Relaxed point defects in TiCo3 (Pm-3m)

Each is one defect in a periodic cell, named by the atoms that it adds and removes. Nearby atoms may have rearranged, and its site needn't be the most stable one. Unless it was free, the lattice is the bulk crystal's, which may come from another functional.

One interstitial H atom (Co27HTi9, net moment 24.5 μB), relaxed in r2SCAN with the lattice free:
37
Lattice="10.7705 -3.5905 7.1805 3.5905 -7.1805 10.7705 10.7708 -10.7708 10.7708" pbc="T T T"
Ti 3.571 -3.574 3.61
Co 5.392 -3.573 5.4
Co 5.395 -5.37 7.216
Co 8.98 -5.366 7.197
Co 5.396 -7.172 8.988
Co 8.972 -7.157 8.994
Co 10.766 -5.372 8.983
Ti 10.779 -10.732 10.786
Co 8.973 -8.959 10.766
Ti 7.184 -7.16 10.808
Ti 10.781 -7.172 10.793
Co 8.976 -10.756 12.582
Co 12.571 -10.785 12.578
Co 7.204 -8.966 12.581
Co 10.744 -8.963 12.58
H 12.569 -8.96 12.581
Co 14.394 -8.956 12.582
Co 16.157 -12.558 14.384
Co 12.569 -12.55 14.376
Ti 10.797 -10.755 14.372
Ti 14.357 -10.748 14.369
Co 12.566 -8.961 14.406
Co 12.568 -14.315 16.175
Co 10.754 -12.544 16.171
Co 14.372 -12.547 16.179
Co 17.953 -12.55 16.174
Co 12.57 -10.775 16.177
Ti 10.774 -14.349 17.944
Ti 14.36 -14.368 17.967
Ti 17.955 -14.345 17.966
Co 16.159 -12.553 17.965
Co 14.365 -16.14 19.761
Co 17.956 -16.141 19.759
Co 16.159 -14.325 19.755
Co 16.163 -16.139 21.527
Co 19.753 -16.133 21.549
Co 19.75 -17.935 23.352
